Relaxed structures from a DFT study of CH2OH adsorbed on Rh(111)

They can include metastable forms and reference structures, such as a clean host or a free molecule. Learned potentials proposed many of the starting structures, and made any amorphous part.

A slab (CH3ORh64), relaxed in rev-vdW-DF2 with the first 32 atoms held:
69
Lattice="10.7803 0 0 -5.3901 9.336 0 0 0 22.5" pbc="T T F"
Rh 0 1.556 6
Rh 2.695 1.556 6
Rh 5.39 1.556 6
Rh 8.085 1.556 6
Rh -1.347 3.89 6
Rh 1.347 3.89 6
Rh 4.043 3.89 6
Rh 6.738 3.89 6
Rh -2.695 6.224 6
Rh 0 6.224 6
Rh 2.695 6.224 6
Rh 5.39 6.224 6
Rh -4.043 8.558 6
Rh -1.348 8.558 6
Rh 1.348 8.558 6
Rh 4.043 8.558 6
Rh 1.347 0.778 8.2
Rh 4.043 0.778 8.2
Rh 6.738 0.778 8.2
Rh 9.433 0.778 8.2
Rh 0 3.112 8.2
Rh 2.695 3.112 8.2
Rh 5.39 3.112 8.2
Rh 8.085 3.112 8.2
Rh -1.347 5.446 8.2
Rh 1.347 5.446 8.2
Rh 4.043 5.446 8.2
Rh 6.738 5.446 8.2
Rh -2.695 7.78 8.2
Rh 0 7.78 8.2
Rh 2.695 7.78 8.2
Rh 5.39 7.78 8.2
Rh -0.006 0.013 10.373
Rh 2.684 0.007 10.366
Rh 5.382 0.005 10.365
Rh 8.083 0.003 10.36
Rh 1.329 2.331 10.375
Rh 4.03 2.339 10.367
Rh 6.735 2.339 10.363
Rh 9.431 2.33 10.372
Rh -2.681 4.659 10.4
Rh -0.009 4.664 10.376
Rh 2.688 4.671 10.358
Rh 5.391 4.674 10.364
Rh -4.046 7.009 10.37
Rh -1.354 7.004 10.365
Rh 1.341 7.005 10.362
Rh 4.043 7.011 10.365
Rh 8.044 1.547 12.514
Rh 2.692 1.562 12.535
Rh 5.373 1.563 12.53
Rh 1.374 3.913 12.511
Rh 4.037 3.902 12.529
Rh 6.71 3.899 12.533
Rh -2.71 6.246 12.533
Rh -0.002 6.241 12.528
Rh 2.692 6.236 12.532
Rh 5.382 6.235 12.532
Rh -4.053 8.576 12.535
Rh -1.356 8.564 12.532
Rh 1.337 8.559 12.529
Rh 4.032 8.568 12.526
Rh -1.362 3.895 12.589
Rh -0.017 1.587 12.668
C -0.368 2.09 14.637
O -0.962 3.42 14.734
H -0.241 4.069 14.887
H 9.671 1.397 15.058
H 0.582 2.065 15.19

A slab (CH3ORh64), relaxed in rev-vdW-DF2 with the first 32 atoms held:
69
Lattice="10.7803 0 0 -5.3901 9.336 0 0 0 22.5" pbc="T T F"
Rh 0 1.556 6
Rh 2.695 1.556 6
Rh 5.39 1.556 6
Rh 8.085 1.556 6
Rh -1.347 3.89 6
Rh 1.347 3.89 6
Rh 4.043 3.89 6
Rh 6.738 3.89 6
Rh -2.695 6.224 6
Rh 0 6.224 6
Rh 2.695 6.224 6
Rh 5.39 6.224 6
Rh -4.043 8.558 6
Rh -1.348 8.558 6
Rh 1.348 8.558 6
Rh 4.043 8.558 6
Rh 1.347 0.778 8.2
Rh 4.043 0.778 8.2
Rh 6.738 0.778 8.2
Rh 9.433 0.778 8.2
Rh 0 3.112 8.2
Rh 2.695 3.112 8.2
Rh 5.39 3.112 8.2
Rh 8.085 3.112 8.2
Rh -1.347 5.446 8.2
Rh 1.347 5.446 8.2
Rh 4.043 5.446 8.2
Rh 6.738 5.446 8.2
Rh -2.695 7.78 8.2
Rh 0 7.78 8.2
Rh 2.695 7.78 8.2
Rh 5.39 7.78 8.2
Rh 2.699 0.003 10.375
Rh 5.39 0.011 10.371
Rh 8.078 0.005 10.36
Rh 10.776 0.003 10.362
Rh 1.345 2.336 10.357
Rh 4.048 2.328 10.376
Rh 6.725 2.33 10.374
Rh 9.419 2.339 10.365
Rh -0.012 4.674 10.365
Rh 2.691 4.665 10.367
Rh 5.384 4.665 10.367
Rh 8.075 4.67 10.367
Rh -1.353 7.029 10.4
Rh 1.338 7.007 10.364
Rh 4.037 7.002 10.364
Rh 6.733 7.006 10.366
Rh -0.019 1.563 12.529
Rh 2.648 1.584 12.513
Rh 8.075 1.557 12.529
Rh -1.363 3.891 12.532
Rh 1.329 3.895 12.529
Rh 4.029 3.899 12.534
Rh 6.717 3.885 12.533
Rh -2.712 6.216 12.533
Rh -0.004 6.211 12.532
Rh 2.689 6.221 12.53
Rh 5.382 6.226 12.531
Rh 1.371 8.543 12.516
Rh -4.067 8.56 12.53
Rh 4.039 8.561 12.527
Rh -1.35 8.556 12.589
Rh 5.363 1.539 12.664
C 5.085 1.004 14.637
O -1.16 9.162 14.73
H 3.305 0.126 14.872
H 6.053 0.711 15.063
H 4.628 1.841 15.184

A slab (CH3ORh64), relaxed in rev-vdW-DF2 with the first 32 atoms held:
69
Lattice="10.7803 0 0 -5.3901 9.336 0 0 0 22.5" pbc="T T F"
Rh 0 1.556 6
Rh 2.695 1.556 6
Rh 5.39 1.556 6
Rh 8.085 1.556 6
Rh -1.347 3.89 6
Rh 1.347 3.89 6
Rh 4.043 3.89 6
Rh 6.738 3.89 6
Rh -2.695 6.224 6
Rh 0 6.224 6
Rh 2.695 6.224 6
Rh 5.39 6.224 6
Rh -4.043 8.558 6
Rh -1.348 8.558 6
Rh 1.348 8.558 6
Rh 4.043 8.558 6
Rh 1.347 0.778 8.2
Rh 4.043 0.778 8.2
Rh 6.738 0.778 8.2
Rh 9.433 0.778 8.2
Rh 0 3.112 8.2
Rh 2.695 3.112 8.2
Rh 5.39 3.112 8.2
Rh 8.085 3.112 8.2
Rh -1.347 5.446 8.2
Rh 1.347 5.446 8.2
Rh 4.043 5.446 8.2
Rh 6.738 5.446 8.2
Rh -2.695 7.78 8.2
Rh 0 7.78 8.2
Rh 2.695 7.78 8.2
Rh 5.39 7.78 8.2
Rh 2.695 0 10.367
Rh 5.388 0.015 10.372
Rh 8.078 0.004 10.359
Rh 10.776 0.002 10.363
Rh 1.344 2.336 10.354
Rh 4.046 2.329 10.373
Rh 6.726 2.331 10.373
Rh 9.418 2.338 10.364
Rh -0.013 4.673 10.365
Rh 2.689 4.665 10.367
Rh 5.382 4.664 10.369
Rh 8.074 4.669 10.369
Rh -1.355 7.026 10.402
Rh 1.337 7.005 10.363
Rh 4.037 7.001 10.364
Rh 6.733 7.005 10.367
Rh -0.02 1.561 12.528
Rh 2.639 1.579 12.502
Rh 8.075 1.552 12.529
Rh -1.363 3.889 12.531
Rh 1.33 3.893 12.53
Rh 4.029 3.896 12.537
Rh 6.711 3.874 12.536
Rh -2.712 6.216 12.536
Rh -0.004 6.21 12.534
Rh 2.69 6.216 12.53
Rh 5.383 6.223 12.53
Rh 1.383 8.531 12.513
Rh -4.063 8.557 12.53
Rh 4.04 8.559 12.527
Rh -1.345 8.56 12.593
Rh 5.37 1.526 12.663
H -1.116 8.995 14.383
C 4.866 0.69 14.492
H 3.371 1.876 14.877
H 5.788 0.388 15.014
O 4.159 1.516 15.347
